Relaxed structures: Al0.6875Ga0.3125As0.25Sb0.75/Al0.5Ga0.5As0.25Sb0.75 on InP(001)

Each layer is strained to the substrate's lattice, and an alloy is one quasirandom cell.

A superlattice of the two layers (Al28As12Ga20Sb36), relaxed in r2SCAN:
96
Lattice="8.3226 0 0 0 8.3226 0 0 0 36.8787" pbc="T T T"
Al 0.11 0 0.825
Al 4.044 0.071 0.811
Al 4.058 4.095 0.823
Al 0.088 4.165 0.843
As 2.073 0 2.304
As 2.071 4.168 2.301
Sb 6.237 4.176 2.341
Sb 6.244 8.309 2.284
Al 2.065 2.086 3.662
Ga 2.036 6.243 3.743
Al 6.245 2.054 3.869
Al 6.349 6.272 3.933
Sb 4.097 2.055 5.349
As 0.074 6.269 5.308
Sb 4.128 6.265 5.35
Sb 0.056 2.065 5.353
Ga 0.026 4.269 6.774
Ga 4.146 4.162 6.872
Al 0.11 8.215 6.862
Ga 4.051 8.319 6.963
Sb 2.059 4.173 8.4
Sb 6.267 4.183 8.397
As 2.049 8.305 8.389
Sb 6.255 8.298 8.409
Al 2.061 1.966 9.853
Al 2.077 6.351 9.865
Al 6.252 2.079 10.003
Ga 6.235 6.24 10.02
Sb 0.057 2.059 11.541
Sb 4.098 2.061 11.543
Sb 0.051 6.259 11.522
Sb 4.1 6.259 11.524
Al 0.131 4.167 13.108
Al 4.016 4.184 13.131
Al 0.102 8.312 13.149
Al 4.047 8.297 13.171
As 2.059 4.187 14.638
Sb 6.249 4.193 14.569
As 2.058 8.295 14.64
Sb 6.251 8.291 14.63
Al 2.076 2.079 15.971
Al 6.235 2.098 16.133
Ga 2.007 6.242 16.104
Al 6.371 6.223 16.242
Sb 0.04 2.078 17.631
Sb 4.114 2.075 17.649
As 0.05 6.229 17.671
Sb 4.146 6.244 17.653
Ga 0.025 4.221 19.14
Al 0.013 8.231 19.139
Ga 4.122 4.164 19.206
Ga 4.148 8.317 19.235
Sb 6.245 4.16 20.72
Sb 2.065 0.013 20.781
Sb 6.254 0 20.787
Sb 2.063 4.156 20.774
Ga 2.071 6.243 22.308
Ga 6.251 6.207 22.325
Al 2.157 2.086 22.397
Ga 6.185 2.115 22.376
As 4.162 2.12 23.839
Sb 0.005 2.107 23.923
Sb 0.016 6.211 23.911
Sb 4.148 6.227 23.855
Al 4.165 0.119 25.283
Ga 4.102 4.087 25.378
Al 8.32 8.318 25.468
Al 0.126 4.16 25.565
Sb 2.148 0.012 26.965
Sb 6.177 0.014 26.972
As 2.172 4.142 26.958
Sb 6.199 4.147 26.96
Al 2.207 6.132 28.446
Al 2.198 2.184 28.467
Ga 6.123 6.233 28.527
Al 6.121 2.089 28.569
Sb 0.018 2.111 29.97
As 4.136 2.1 29.99
Sb 0.007 6.214 29.981
As 4.145 6.222 29.975
Ga 4.168 4.168 31.384
Ga 4.141 8.316 31.356
Al 0.004 0.021 31.539
Ga 8.299 4.143 31.586
Sb 2.14 0.032 33.036
Sb 6.169 0.029 33.048
Sb 2.138 4.136 33.024
Sb 6.168 4.142 33.087
Ga 2.107 6.238 34.531
Ga 6.199 6.256 34.609
Al 2.224 2.09 34.674
Ga 6.09 2.076 34.717
Sb 0.016 2.085 36.12
Sb 0.029 6.242 36.105
As 4.118 2.085 36.246
Sb 4.114 6.242 36.172
